Relaxed structures from a DFT study of these cases:
- (cyclopentadienyl)tris(dimethylamido)hafnium adsorbed on a full inhibitor layer of benzotriazole (bound by benzotriazole + OH* → C6H4N3* + H2O; 2.1 per nm²) on amorphous SiO2 with 4.1 OH per nm²
- the reaction O-H* + HfCp(NMe2)3 → O-Hf(C5H5)(NMe2)2* + HNMe2 (HfCp(NMe2)3 = (cyclopentadienyl)tris(dimethylamido)hafnium) at a full inhibitor layer of benzotriazole (bound by benzotriazole + OH* → C6H4N3* + H2O; 2.1 per nm²) on amorphous SiO2 with 4.1 OH per nm²
- the reaction [C6H4N3]* + HfCp(NMe2)3 → NMe2* + [C6H4N3]Hf(C5H5)(NMe2)2 (HfCp(NMe2)3 = (cyclopentadienyl)tris(dimethylamido)hafnium) at a full inhibitor layer of benzotriazole (bound by benzotriazole + OH* → C6H4N3* + H2O; 2.1 per nm²) on amorphous SiO2 with 4.1 OH per nm²
- (cyclopentadienyl)tris(dimethylamido)hafnium adsorbed on a full inhibitor layer of benzotriazole (bound by benzotriazole + OH* → C6H4N3* + H2O; 2.1 per nm²), less one molecule per cell, on amorphous SiO2 with 4.1 OH per nm²
- the reaction O-H* + HfCp(NMe2)3 → O-Hf(C5H5)(NMe2)2* + HNMe2 (HfCp(NMe2)3 = (cyclopentadienyl)tris(dimethylamido)hafnium) at a full inhibitor layer of benzotriazole (bound by benzotriazole + OH* → C6H4N3* + H2O; 2.1 per nm²), less one molecule per cell, on amorphous SiO2 with 4.1 OH per nm²
- the reaction [C6H4N3]* + HfCp(NMe2)3 → NMe2* + [C6H4N3]Hf(C5H5)(NMe2)2 (HfCp(NMe2)3 = (cyclopentadienyl)tris(dimethylamido)hafnium) at a full inhibitor layer of benzotriazole (bound by benzotriazole + OH* → C6H4N3* + H2O; 2.1 per nm²), less one molecule per cell, on amorphous SiO2 with 4.1 OH per nm²

They can include metastable forms and reference structures, such as a clean host or a free molecule. Learned potentials proposed many of the starting structures, and made any amorphous part.

A slab (C29H44HfN12O57Si29), relaxed in r2SCAN+rVV10 with the first 34 atoms held:
172
Lattice="12.0481 0 0 -0.1842 12.0409 0 0 0 30" pbc="T T F"
H 6.495 8.504 6
H 1.397 2.37 6.221
H 5.891 4.253 6.189
H 11.44 11.547 6.236
O 0.269 11.591 6.618
O 0.771 2.226 6.933
O 8.161 3.645 7.092
H 10.633 4.226 7.212
Si 6.606 3.958 7.436
Si 6.571 8.685 7.449
Si 0.771 0.764 7.654
O 7.192 10.182 7.744
H 2.94 4.14 7.884
Si 9.444 3.98 8.027
O 5.941 2.668 8.148
O 7.549 7.546 8.092
O 5.076 8.57 8.086
O 2.237 0.405 8.21
O 6.488 5.182 8.481
O 9.145 0.083 8.704
O 11.695 0.874 8.784
O 9.067 5.368 8.81
O 3.884 10.753 8.875
O 9.703 2.679 8.951
Si 7.654 6.183 8.968
Si 7.948 10.878 9.001
Si 3.326 0.06 9.346
Si 10.2 1.178 9.301
Si 4.285 9.267 9.312
O 8.806 9.659 9.647
O 2.968 8.441 9.835
O 6.863 11.426 10.101
O 5.329 9.28 10.562
O 2.308 11.819 10.685
Si 3.005 4.296 9.334
O 2.982 5.891 9.492
O 4.464 1.167 9.654
Si 5.362 2.514 9.674
O 4.381 3.753 9.983
O 1.795 3.591 10.154
O 7.296 6.468 10.515
Si 2.842 7.03 10.595
O 10.354 1.123 10.894
O 6.49 2.592 10.852
Si 9.215 9.482 11.21
O 1.412 6.805 11.345
O 10.702 10.001 11.502
O 11.713 3.334 11.552
O 4.132 7.043 11.595
O 8.985 3.204 11.729
Si 1.287 3.321 11.672
O 9.025 7.963 11.716
Si 7.12 11.478 11.712
Si 10.414 2.423 11.867
Si 7.663 7.115 11.936
Si 4.966 8.415 11.921
Si 7.589 2.411 12.043
Si 2.011 0.295 12.137
O 7.983 0.846 12.062
O 8.194 10.352 12.086
O 1.936 1.924 12.204
O 0.338 11.795 12.382
O 6.41 7.983 12.515
O 1.742 4.567 12.648
O 5.89 11.282 12.742
Si 1.229 6.105 12.806
Si 11.433 10.585 12.818
O 3.977 9.269 12.866
O 7.985 5.978 13.029
O 10.631 1.856 13.335
O 2.772 11.649 13.263
O 0.239 9.321 13.364
O 11.787 6.038 13.491
O 7.141 2.696 13.574
O 1.975 7.188 13.778
O 10.377 11.245 13.883
Si 3.388 10.317 13.959
Si 10.368 0.728 14.423
Si 1.188 8.496 14.386
Si 6.033 11.208 14.397
Si 8.523 5.793 14.519
O 8.948 4.286 14.78
O 9.737 6.805 14.92
O 2.3 9.537 14.894
O 7.201 10.23 14.893
O 4.586 10.724 14.935
O 6.435 0.633 14.979
Si 7.486 1.856 14.963
Si 11.323 6.55 14.967
H 7.072 9.266 14.973
O 8.949 1.093 15.068
N 0.477 2.096 15.277
O 0.137 7.83 15.449
N 11.794 0.989 15.476
H 2.87 3.576 15.515
H 9.55 4.197 15.587
N 7.195 6.265 15.62
N 6.717 7.504 15.72
C 1.635 1.828 15.897
C 2.811 2.597 15.976
N 0.34 0.013 16.179
N 11.624 5.33 16.243
O 7.242 2.685 16.309
H 7.081 3.654 16.309
N 6.624 5.364 16.42
H 10.214 9.916 16.367
C 1.548 0.53 16.476
C 3.866 2.039 16.65
H 8.68 9.054 16.608
H 4.811 2.565 16.713
N 10.693 4.461 16.659
C 5.758 7.413 16.663
N 0.742 5.258 16.881
H 4.955 9.423 16.884
C 5.699 6.061 17.102
C 9.646 9.288 17.069
H 10.188 8.34 17.175
C 4.917 8.395 17.218
C 2.457 12.026 17.179
C 3.776 0.754 17.25
H 0.392 9.83 17.522
C 11.289 3.761 17.629
H 2.412 11.037 17.614
H 9.358 11.897 17.641
H 4.653 0.364 17.753
C 0.559 4.271 17.78
H 7.804 11.075 17.816
C 4.796 5.652 18.098
H 0.563 7.239 18.216
C 4.038 7.975 18.185
H 9.81 2.295 18.253
C 8.8 11.185 18.271
C 10.812 2.682 18.393
H 4.764 4.622 18.43
H 8.136 7.535 18.438
N 9.481 9.917 18.364
H 8.756 5.868 18.48
C 0.562 9.444 18.517
C 3.978 6.623 18.618
H 3.357 8.685 18.64
C 1.435 3.719 18.732
H 2.443 4.091 18.844
C 0.625 8.082 18.889
C 8.477 6.738 19.1
C 11.692 2.149 19.3
H 8.683 11.622 19.265
H 3.256 6.37 19.384
C 0.959 2.665 19.471
H 7.618 6.423 19.714
C 0.706 10.223 19.691
H 0.689 11.303 19.729
Hf 10.52 9.011 19.836
H 11.38 1.306 19.907
N 9.578 7.189 19.925
H 1.606 2.196 20.202
H 10.405 5.259 20.274
C 0.814 8.019 20.292
C 10.005 6.131 20.819
C 0.861 9.341 20.787
H 0.902 7.117 20.879
H 9.167 5.77 21.435
H 8.085 8.953 21.398
N 9.862 10.082 21.449
H 10.779 6.482 21.505
H 0.977 9.623 21.823
H 11.427 11.437 21.817
H 7.863 10.651 21.859
C 8.531 9.781 21.952
H 9.992 0.033 22.14
C 10.44 11.173 22.197
H 8.555 9.503 23.017
H 10.543 10.929 23.266

A slab (C29H44HfN12O57Si29), relaxed in r2SCAN+rVV10 with the first 34 atoms held:
172
Lattice="12.0481 0 0 -0.1842 12.0409 0 0 0 30" pbc="T T F"
H 6.495 8.504 6
H 1.397 2.37 6.221
H 5.891 4.253 6.189
H 11.44 11.547 6.236
O 0.269 11.591 6.618
O 0.771 2.226 6.933
O 8.161 3.645 7.092
H 10.633 4.226 7.212
Si 6.606 3.958 7.436
Si 6.571 8.685 7.449
Si 0.771 0.764 7.654
O 7.192 10.182 7.744
H 2.94 4.14 7.884
Si 9.444 3.98 8.027
O 5.941 2.668 8.148
O 7.549 7.546 8.092
O 5.076 8.57 8.086
O 2.237 0.405 8.21
O 6.488 5.182 8.481
O 9.145 0.083 8.704
O 11.695 0.874 8.784
O 9.067 5.368 8.81
O 3.884 10.753 8.875
O 9.703 2.679 8.951
Si 7.654 6.183 8.968
Si 7.948 10.878 9.001
Si 3.326 0.06 9.346
Si 10.2 1.178 9.301
Si 4.285 9.267 9.312
O 8.806 9.659 9.647
O 2.968 8.441 9.835
O 6.863 11.426 10.101
O 5.329 9.28 10.562
O 2.308 11.819 10.685
Si 3.011 4.297 9.332
O 3 5.893 9.483
O 4.467 1.165 9.654
Si 5.364 2.511 9.674
O 4.384 3.749 9.985
O 1.796 3.6 10.148
O 7.302 6.459 10.519
Si 2.847 7.028 10.589
O 6.5 2.589 10.845
O 10.355 1.125 10.897
Si 9.21 9.477 11.21
O 1.413 6.798 11.327
O 11.714 3.339 11.542
O 10.697 9.997 11.494
O 4.131 7.044 11.595
O 8.992 3.196 11.749
Si 1.288 3.325 11.666
O 9.025 7.958 11.717
Si 7.116 11.475 11.712
Si 10.426 2.421 11.875
Si 7.665 7.108 11.942
Si 4.967 8.414 11.922
Si 7.59 2.407 12.044
Si 2.001 0.297 12.132
O 7.984 0.841 12.068
O 8.184 10.344 12.085
O 1.933 1.925 12.191
O 0.329 11.792 12.373
O 6.41 7.976 12.514
O 1.744 4.569 12.643
O 5.878 11.285 12.733
Si 1.229 6.108 12.792
Si 11.418 10.588 12.813
O 3.983 9.269 12.872
O 7.99 5.98 13.045
O 10.679 1.868 13.348
O 2.759 11.647 13.257
O 0.218 9.328 13.377
O 11.784 6.046 13.467
O 7.12 2.697 13.567
O 1.97 7.198 13.759
O 10.349 11.254 13.858
Si 3.376 10.318 13.954
Si 10.364 0.733 14.421
Si 1.177 8.495 14.384
Si 6.017 11.203 14.387
Si 8.527 5.778 14.535
O 8.92 4.264 14.805
O 9.757 6.763 14.944
O 2.29 9.537 14.887
O 7.167 10.2 14.871
O 4.564 10.747 14.935
O 6.444 0.621 14.97
Si 7.471 1.863 14.957
Si 11.346 6.527 14.962
H 7.027 9.24 14.968
O 8.947 1.125 15.052
N 0.621 1.877 15.283
N 11.767 0.91 15.516
O 0.144 7.813 15.451
H 3.195 3.01 15.623
H 9.574 4.172 15.576
N 7.197 6.262 15.633
N 6.683 7.488 15.7
C 1.679 1.502 16.019
C 2.949 2.096 16.151
N 11.695 5.266 16.183
O 7.18 2.67 16.306
H 7.066 3.645 16.322
H 8.875 9.238 16.298
N -0.075 11.971 16.339
N 6.639 5.361 16.441
N 10.764 4.388 16.587
C 5.708 7.386 16.627
C 1.356 0.289 16.69
H 10.489 9.839 16.688
N 0.812 5.189 16.823
H 4.808 9.365 16.768
C 3.853 1.454 16.96
H 4.856 1.85 17.062
C 5.682 6.043 17.092
C 4.804 8.344 17.124
C 9.629 9.286 17.091
H 9.954 8.27 17.32
H 7.856 11.324 17.291
C 2.107 11.697 17.531
H 9.525 11.856 17.547
C 3.521 0.254 17.647
C 11.359 3.681 17.554
C 0.63 4.187 17.706
H 9.176 6.077 17.971
H 1.863 10.773 18.04
C 8.698 11.289 17.999
C 4.766 5.62 18.07
C 3.903 7.905 18.063
H 9.861 2.241 18.191
C 10.866 2.62 18.331
N 9.112 9.929 18.289
H 4.097 11.832 18.268
H 4.764 4.596 18.422
C 3.886 6.566 18.535
H 3.178 8.601 18.467
C 1.496 3.633 18.666
H 11.566 6.596 18.716
H 2.508 3.994 18.781
H 8.402 11.815 18.911
C 8.874 6.279 19.012
H 7.854 6.673 18.979
H 11.663 9.926 18.985
C 11.733 2.096 19.256
H 3.149 6.295 19.281
C 1.005 2.597 19.421
H 8.844 5.305 19.527
C 11.119 6.688 19.719
N 9.772 7.209 19.659
H 6.102 8.335 19.769
H 11.409 1.268 19.876
C -0.104 10.184 20.009
H 0.199 11.243 20.011
Hf 9.156 9.093 20.141
H 6.558 10.952 20.088
H 1.643 2.13 20.161
H 11.148 5.686 20.176
H 11.759 7.347 20.308
H 0.791 9.598 20.279
C 6.685 8.781 20.563
C 6.926 10.168 20.732
N 10.851 9.935 20.934
C 7.342 8.094 21.608
H 7.366 7.023 21.747
C 7.734 10.336 21.876
C 11.237 10.337 22.267
H 8.105 11.274 22.262
H 11.534 11.398 22.297
C 7.999 9.052 22.415
H 0.052 9.758 22.63
H 10.422 10.198 22.976
H 8.594 8.836 23.29

A slab (C29H44HfN12O57Si29), relaxed in r2SCAN+rVV10 with the first 34 atoms held:
172
Lattice="12.0481 0 0 -0.1842 12.0409 0 0 0 30" pbc="T T F"
H 6.495 8.504 6
H 1.397 2.37 6.221
H 5.891 4.253 6.189
H 11.44 11.547 6.236
O 0.269 11.591 6.618
O 0.771 2.226 6.933
O 8.161 3.645 7.092
H 10.633 4.226 7.212
Si 6.606 3.958 7.436
Si 6.571 8.685 7.449
Si 0.771 0.764 7.654
O 7.192 10.182 7.744
H 2.94 4.14 7.884
Si 9.444 3.98 8.027
O 5.941 2.668 8.148
O 7.549 7.546 8.092
O 5.076 8.57 8.086
O 2.237 0.405 8.21
O 6.488 5.182 8.481
O 9.145 0.083 8.704
O 11.695 0.874 8.784
O 9.067 5.368 8.81
O 3.884 10.753 8.875
O 9.703 2.679 8.951
Si 7.654 6.183 8.968
Si 7.948 10.878 9.001
Si 3.326 0.06 9.346
Si 10.2 1.178 9.301
Si 4.285 9.267 9.312
O 8.806 9.659 9.647
O 2.968 8.441 9.835
O 6.863 11.426 10.101
O 5.329 9.28 10.562
O 2.308 11.819 10.685
Si 3.004 4.297 9.335
O 2.981 5.893 9.491
O 4.465 1.167 9.654
Si 5.361 2.514 9.675
O 4.38 3.752 9.983
O 1.792 3.594 10.154
O 7.297 6.469 10.515
Si 2.844 7.031 10.597
O 10.355 1.124 10.894
O 6.489 2.594 10.853
Si 9.218 9.483 11.21
O 1.414 6.805 11.349
O 10.703 10.006 11.5
O 11.714 3.333 11.557
O 4.135 7.042 11.593
O 8.986 3.205 11.728
Si 1.288 3.322 11.674
O 9.028 7.963 11.716
Si 7.12 11.477 11.713
Si 10.414 2.422 11.868
Si 7.665 7.116 11.937
Si 4.968 8.415 11.922
Si 7.589 2.412 12.043
Si 2.016 0.297 12.139
O 7.982 0.847 12.061
O 8.196 10.353 12.086
O 1.942 1.926 12.204
O 0.342 11.799 12.385
O 6.412 7.984 12.516
O 1.742 4.568 12.652
O 5.892 11.28 12.744
Si 1.23 6.106 12.81
Si 11.438 10.587 12.818
O 3.975 9.269 12.863
O 7.986 5.978 13.03
O 10.626 1.854 13.336
O 2.78 11.653 13.265
O 0.248 9.321 13.355
O 11.787 6.041 13.493
O 7.145 2.696 13.576
O 1.977 7.187 13.782
O 10.384 11.242 13.887
Si 3.392 10.318 13.959
Si 10.371 0.726 14.428
Si 1.191 8.498 14.385
Si 6.039 11.205 14.399
Si 8.524 5.799 14.522
O 8.957 4.292 14.779
O 9.735 6.816 14.919
O 2.302 9.539 14.893
O 7.21 10.231 14.893
O 4.593 10.717 14.936
O 6.434 0.633 14.979
Si 7.488 1.854 14.964
Si 11.321 6.557 14.968
H 7.079 9.268 14.985
O 8.949 1.085 15.07
N 0.463 2.115 15.281
O 0.134 7.841 15.446
N 11.796 0.996 15.478
H 2.837 3.624 15.507
H 9.546 4.202 15.593
N 7.198 6.266 15.624
N 6.724 7.508 15.73
C 1.631 1.856 15.884
C 2.797 2.639 15.958
N 0.362 0.023 16.166
N 11.622 5.342 16.247
O 7.25 2.686 16.309
H 7.088 3.655 16.313
N 6.637 5.368 16.434
H 10.204 9.989 16.376
C 1.568 0.552 16.453
C 3.867 2.09 16.616
H 4.805 2.628 16.677
N 10.687 4.484 16.681
C 5.778 7.42 16.688
H 8.667 9.148 16.667
N 0.749 5.262 16.868
H 4.977 9.43 16.913
C 2.676 0.015 17.138
C 5.726 6.069 17.131
C 9.654 9.363 17.093
C 3.8 0.799 17.205
H 10.185 8.406 17.173
C 4.945 8.403 17.252
H 0.446 9.841 17.501
C 11.293 3.783 17.647
H 2.465 11.062 17.563
H 4.69 0.417 17.693
H 9.373 11.965 17.671
C 0.569 4.282 17.775
H 7.836 11.132 17.919
C 4.838 5.663 18.142
H 0.558 7.242 18.182
C 4.081 7.986 18.234
H 9.813 2.332 18.299
C 8.851 11.253 18.329
C 10.82 2.712 18.423
N 9.543 9.989 18.396
H 4.812 4.634 18.478
H 8.625 6.079 18.486
C 0.628 9.446 18.491
H 8.085 7.772 18.602
C 1.454 3.731 18.719
C 4.028 6.637 18.671
H 3.406 8.697 18.696
H 2.466 4.097 18.814
C 0.659 8.08 18.856
C 8.439 6.917 19.18
C 11.709 2.176 19.32
H 8.773 11.693 19.326
C 0.981 2.682 19.469
H 3.319 6.386 19.451
C 0.821 10.214 19.665
H 0.833 11.295 19.711
H 7.619 6.598 19.845
Hf 10.61 9.067 19.841
H 11.402 1.337 19.934
N 9.629 7.26 19.936
H 10.346 5.264 20.077
H 1.634 2.213 20.195
C 0.879 8.005 20.253
C 10.063 6.119 20.714
H 0.957 7.098 20.834
C 0.977 9.322 20.753
H 10.921 6.368 21.342
H 9.263 5.767 21.384
H 8.186 9.143 21.381
N 10.022 10.176 21.456
H 1.125 9.595 21.787
H 11.652 11.444 21.845
H 8.055 10.841 21.876
C 8.676 9.935 21.952
H 10.251 0.115 22.182
C 10.653 11.224 22.222
H 8.683 9.632 23.01
H 10.743 10.956 23.287

A slab (C29H44HfN12O57Si29), relaxed in r2SCAN+rVV10 with the first 34 atoms held:
172
Lattice="12.0481 0 0 -0.1842 12.0409 0 0 0 30" pbc="T T F"
H 6.495 8.504 6
H 1.397 2.37 6.221
H 5.891 4.253 6.189
H 11.44 11.547 6.235
O 0.269 11.591 6.618
O 0.771 2.226 6.933
O 8.161 3.645 7.092
H 10.633 4.226 7.212
Si 6.606 3.958 7.436
Si 6.571 8.685 7.449
Si 0.771 0.764 7.654
O 7.192 10.182 7.744
H 2.94 4.14 7.884
Si 9.444 3.98 8.027
O 5.941 2.668 8.148
O 7.549 7.546 8.092
O 5.076 8.57 8.086
O 2.237 0.405 8.21
O 6.488 5.182 8.481
O 9.145 0.083 8.704
O 11.695 0.874 8.784
O 9.067 5.368 8.81
O 3.884 10.753 8.875
O 9.703 2.679 8.951
Si 7.654 6.183 8.968
Si 7.948 10.878 9.001
Si 3.326 0.06 9.346
Si 10.2 1.178 9.301
Si 4.285 9.267 9.312
O 8.806 9.659 9.647
O 2.968 8.441 9.835
O 6.863 11.426 10.101
O 5.329 9.28 10.562
O 2.308 11.819 10.685
Si 3.008 4.298 9.337
O 2.986 5.893 9.484
O 4.472 1.165 9.661
Si 5.367 2.516 9.668
O 4.383 3.749 9.987
O 1.801 3.599 10.17
O 7.332 6.445 10.53
Si 2.849 7.028 10.595
O 6.55 2.623 10.789
O 10.357 1.109 10.908
Si 9.214 9.475 11.204
O 1.422 6.798 11.347
O 10.701 10.023 11.423
O 11.756 3.275 11.618
O 4.149 7.03 11.58
Si 1.329 3.324 11.7
O 9.03 7.967 11.734
Si 7.11 11.482 11.699
O 9.059 3.163 11.822
Si 4.976 8.401 11.918
Si 7.606 2.438 12.012
Si 10.476 2.354 11.951
Si 7.673 7.095 11.962
Si 2.029 0.306 12.139
O 7.947 0.857 12.063
O 8.192 10.357 12.096
O 2.003 1.935 12.226
O 0.335 11.846 12.353
O 6.433 8.008 12.492
O 1.758 4.58 12.667
Si 11.436 10.615 12.735
O 5.859 11.263 12.693
Si 1.226 6.114 12.816
O 3.966 9.248 12.85
O 7.967 5.998 13.106
O 0.277 9.362 13.237
O 2.802 11.645 13.241
O 10.754 1.788 13.442
O 7.073 2.793 13.496
O 11.782 6.055 13.491
O 1.959 7.218 13.776
O 10.297 11.213 13.754
Si 3.389 10.301 13.937
Si 1.163 8.552 14.322
H 7.905 10.123 14.251
Si 5.976 11.259 14.342
Si 10.188 0.639 14.411
Si 8.399 6.076 14.662
O 8.706 1.052 14.818
H 4.796 3.762 14.778
O 9.732 6.98 14.836
O 6.179 0.734 14.854
H 3.75 1.531 14.901
Si 7.295 1.894 14.86
Si 11.29 6.648 14.931
O 2.267 9.582 14.861
O 7.204 10.361 14.866
O 4.593 10.671 14.928
O 8.713 4.667 15.322
N 5.848 6.768 15.281
O 0.077 7.968 15.371
N 7.146 6.977 15.533
H 2.424 2.353 15.719
H 8.027 4.036 15.68
C 4.462 3.929 15.813
H 3.506 4.474 15.77
C 3.378 1.834 15.889
N 0.041 11.955 15.94
N 11.06 0.48 15.954
H 3.122 7.023 15.996
O 7.166 2.801 16.156
N 0.112 4.287 16.168
H 5.184 4.607 16.279
N 11.672 5.526 16.25
C 5.235 7.404 16.295
H 3.178 0.927 16.46
N 4.329 2.689 16.558
C 3.87 7.505 16.612
N 7.44 7.689 16.624
H 4.898 11.706 16.956
N 10.424 0.495 17.131
C 6.231 7.986 17.13
C 0.226 11.58 17.218
H 2.205 10.676 17.275
H 1.16 1.96 17.429
C 0.359 3.976 17.458
N 11.581 6.061 17.473
H 8.555 3.106 17.595
C 3.545 8.212 17.741
H 7.489 5.297 17.787
C 1.321 10.951 17.837
C 5.373 0.128 17.882
Hf 5.862 2.591 17.897
H 7.41 11.977 17.883
C 0.875 2.804 18.039
H 3.511 4.719 18.03
H 2.504 8.298 18.029
C 11.113 11.94 17.961
H 9.235 5.277 18.122
C 0.001 5.089 18.271
C 5.877 8.722 18.274
C 6.689 0.272 18.372
N 8.207 3.437 18.491
C 8.259 4.912 18.452
C 4.537 8.824 18.554
H 3.418 0.803 18.708
C 4.488 0.722 18.814
H 6.63 9.19 18.895
C 3.995 4.88 18.991
N 5.248 4.155 19.09
H 4.157 5.959 19.121
C 1.202 10.691 19.18
C 11.011 11.653 19.334
H 9.27 1.853 19.363
C 1.007 2.788 19.405
H 10.126 3.396 19.406
H 8.058 5.303 19.448
H 4.224 9.388 19.426
C 9.144 2.924 19.499
C 6.606 0.933 19.628
C 0.153 5.06 19.669
H 2.02 10.207 19.701
H 3.29 4.563 19.775
C 5.25 1.202 19.901
H 1.396 1.899 19.888
C 0.037 11.029 19.918
H 10.122 11.905 19.898
C 0.654 3.903 20.211
H 7.432 1.186 20.271
H 11.928 5.913 20.277
C 5.798 4.386 20.408
H 8.766 3.123 20.505
H 6.709 3.809 20.573
H 6.034 5.449 20.57
H 4.866 1.718 20.768
H 0.003 10.783 20.972
H 5.079 4.102 21.197
H 0.791 3.83 21.283

A slab (C27H37HfN11O57Si29), relaxed in r2SCAN+rVV10 with the first 34 atoms held:
162
Lattice="12.0481 0 0 -0.1842 12.0409 0 0 0 30" pbc="T T F"
H 6.495 8.504 6
H 1.397 2.37 6.221
H 5.891 4.253 6.189
H 11.44 11.547 6.235
O 0.269 11.591 6.618
O 0.771 2.226 6.933
O 8.161 3.645 7.092
H 10.633 4.226 7.212
Si 6.606 3.958 7.436
Si 6.571 8.685 7.449
Si 0.771 0.764 7.654
O 7.192 10.182 7.744
H 2.94 4.14 7.884
Si 9.444 3.98 8.027
O 5.941 2.668 8.148
O 7.549 7.546 8.092
O 5.076 8.57 8.086
O 2.237 0.405 8.21
O 6.488 5.182 8.481
O 9.145 0.083 8.704
O 11.695 0.874 8.784
O 9.067 5.368 8.81
O 3.884 10.753 8.875
O 9.703 2.679 8.951
Si 7.654 6.183 8.968
Si 7.948 10.878 9.001
Si 3.326 0.06 9.346
Si 10.2 1.178 9.301
Si 4.285 9.267 9.312
O 8.806 9.659 9.647
O 2.968 8.441 9.835
O 6.863 11.426 10.101
O 5.329 9.28 10.562
O 2.308 11.819 10.685
Si 3.012 4.301 9.337
O 2.989 5.895 9.489
O 4.47 1.167 9.662
Si 5.365 2.517 9.665
O 4.388 3.752 9.986
O 1.811 3.595 10.17
O 7.312 6.456 10.521
Si 2.846 7.03 10.601
O 6.552 2.622 10.781
O 10.365 1.108 10.905
Si 9.212 9.472 11.205
O 1.421 6.794 11.354
O 10.704 10.003 11.433
O 11.758 3.286 11.599
O 4.142 7.041 11.59
Si 1.33 3.324 11.697
O 9.02 7.964 11.728
Si 7.113 11.486 11.702
O 9.065 3.173 11.793
Si 10.48 2.364 11.933
Si 4.976 8.407 11.925
O 7.966 0.86 12.045
Si 7.62 2.439 11.989
Si 7.665 7.093 11.954
Si 2.027 0.299 12.141
O 8.186 10.353 12.098
O 1.989 1.93 12.231
O 0.34 11.824 12.356
O 6.427 8 12.508
O 1.751 4.576 12.673
Si 11.445 10.591 12.744
O 5.868 11.297 12.713
Si 1.224 6.113 12.827
O 3.987 9.264 12.869
O 7.966 5.97 13.064
O 0.279 9.34 13.259
O 2.795 11.645 13.253
O 10.756 1.802 13.424
O 7.096 2.786 13.478
O 11.777 6.059 13.493
O 10.304 11.206 13.747
O 1.964 7.214 13.781
Si 3.388 10.305 13.957
Si 1.168 8.534 14.349
H 7.879 10.119 14.286
Si 10.23 0.634 14.393
Si 5.965 11.293 14.365
Si 8.42 6.007 14.614
H 4.211 3.034 14.701
O 8.739 1.02 14.808
Si 7.354 1.887 14.824
O 9.692 7.001 14.79
O 6.187 0.772 14.884
Si 11.246 6.649 14.921
O 2.278 9.565 14.88
O 7.194 10.402 14.899
O 4.581 10.711 14.949
O 8.845 4.571 15.141
N 5.844 6.375 15.324
O 0.079 7.934 15.392
N 7.109 6.758 15.536
H 3.205 0.973 15.69
C 4.118 3.517 15.685
H 8.249 4.012 15.692
H 3.176 4.083 15.692
H 4.934 4.242 15.776
N 11.17 0.528 15.891
H 3.084 6.429 16.033
N -0.054 11.688 15.955
O 7.262 2.801 16.129
N 11.498 5.505 16.243
C 5.155 7.068 16.249
N 0.652 4.94 16.407
H 2.099 2.095 16.49
N 7.315 7.644 16.512
C 3.065 1.581 16.596
C 3.784 7.061 16.564
N 4.141 2.529 16.763
N 10.818 1.117 17.037
C 6.076 7.872 16.98
N 10.715 5.574 17.321
C 0.282 11.697 17.254
H 1.906 10.263 17.424
H 7.421 11.925 17.368
H 2.996 0.915 17.453
H 4.761 11.605 17.485
C 3.382 7.882 17.588
Hf 5.943 2.6 17.665
C 0.647 4.582 17.706
C 11.666 0.578 17.931
H 2.335 7.897 17.874
C 1.255 10.951 17.947
C 5.639 8.725 18.008
C 6.942 0.317 18.104
H 2.589 3.659 18.07
C 5.544 0.144 18.172
C 11.45 4.979 18.274
C 4.294 8.716 18.289
H 8.178 4.059 18.427
C 1.639 3.967 18.492
H 6.334 9.355 18.548
N 6.092 4.399 18.576
H 7.73 5.739 18.667
C 7.462 4.711 18.947
H 4.129 5.036 18.937
H 3.917 9.355 19.079
C 7.328 1.183 19.16
H 5.358 6.28 19.177
C 11.774 0.779 19.319
C 5.061 0.899 19.272
C 5.142 5.213 19.298
C 1.333 11.155 19.302
H 8.335 1.522 19.355
H 4.026 0.986 19.573
C 11.167 4.766 19.636
H 11.142 1.492 19.832
C 1.348 3.785 19.821
C 6.167 1.532 19.891
H 2.06 10.602 19.885
C 0.675 0.039 19.979
H 7.633 4.595 20.031
H 10.224 5.08 20.064
C 0.106 4.179 20.387
H 5.164 4.997 20.38
H 2.088 3.325 20.466
H 6.129 2.186 20.749
H 0.791 0.154 21.05
H -0.057 4.01 21.445
